Computed properties of LiCd2GaSe4 (I-42m)

This crystal was built from CuHg2GaTe4 (I-42m; itself a constructed crystal) by replacing Cu by Li, then replacing Hg by Cd, then replacing Te by Se.

The geometry is from HSE06 (VASP, 520 eV cutoff) under symmetry constraints. Values from r2SCAN (VASP) and the machine-learned potential MACE-MPA-0+D3(BJ) follow a separate relaxation.

Computing times, on virtual CPUs of a shared AMD EPYC server
Method | k-points | One run
HSE06 (VASP) | 3×3×3 | not given
r2SCAN (VASP) | 6×6×6 | not given
LAK (VASP) | 6×6×6 | not given
TASK (GPAW) | 6×6×6 | 3.5 min on 6 CPUs
PBE0 (VASP) | 3×3×3 | not given
MACE-MPA-0+D3(BJ) | n/a | under 1 s on 1 CPU
One run is the wall time to compute the 8-atom cell from scratch, at fixed geometry with those k-points, plus any analysis of its bands, orbitals and charges, which differs between methods. Semilocal runs correct the energies, forces and stresses of HSE06 (VASP) for a coarse k-mesh, and a single run's time leaves them out.

The HSE06 k-mesh is coarse, which can put its gap about 0.05 eV off.

The crystal is tetragonal (I-42m). Its primitive cell in JSON:
{"lattice_angstrom": [[-3.0133, 3.0133, 5.7841], [3.0133, -3.0133, 5.7841], [3.0133, 3.0133, -5.7841]], "species": ["Li", "Ga", "Se", "Se", "Se", "Se", "Cd", "Cd"], "fractional": [[0.0, 0.0, 0.0], [0.5, 0.5, 0.0], [0.8522, 0.3749, 0.0], [0.6251, 0.6251, 0.4772], [0.3749, 0.8522, 0.0], [0.1478, 0.1478, 0.5228], [0.25, 0.75, 0.5], [0.75, 0.25, 0.5]]}

Method | Band gap (eV) | Formation energy (eV/atom) | Volume per atom (Å³) | Bulk modulus (GPa)
HSE06 | 2.32 | −0.898 | 26.26 | n/a
r2SCAN | 1.86 | −0.906 | 26.16 | n/a
MACE-MPA-0+D3(BJ) | n/a | −0.758 | 25.80 | 43

In HSE06 the gap is direct; the valence edge is mainly Se p; the conduction edge is mainly Se s and Cd s. WC in the program GPAW disagrees on the band gap, giving 1.24 eV. PBE0 typically makes a semiconductor's gap 0.5 eV too wide. The hybrid PBE0 in the program VASP disagrees on the band gap, giving 2.93 eV.

At 0 K, MACE-MPA-0+D3(BJ) finds no imaginary vibration in a supercell of 64 atoms.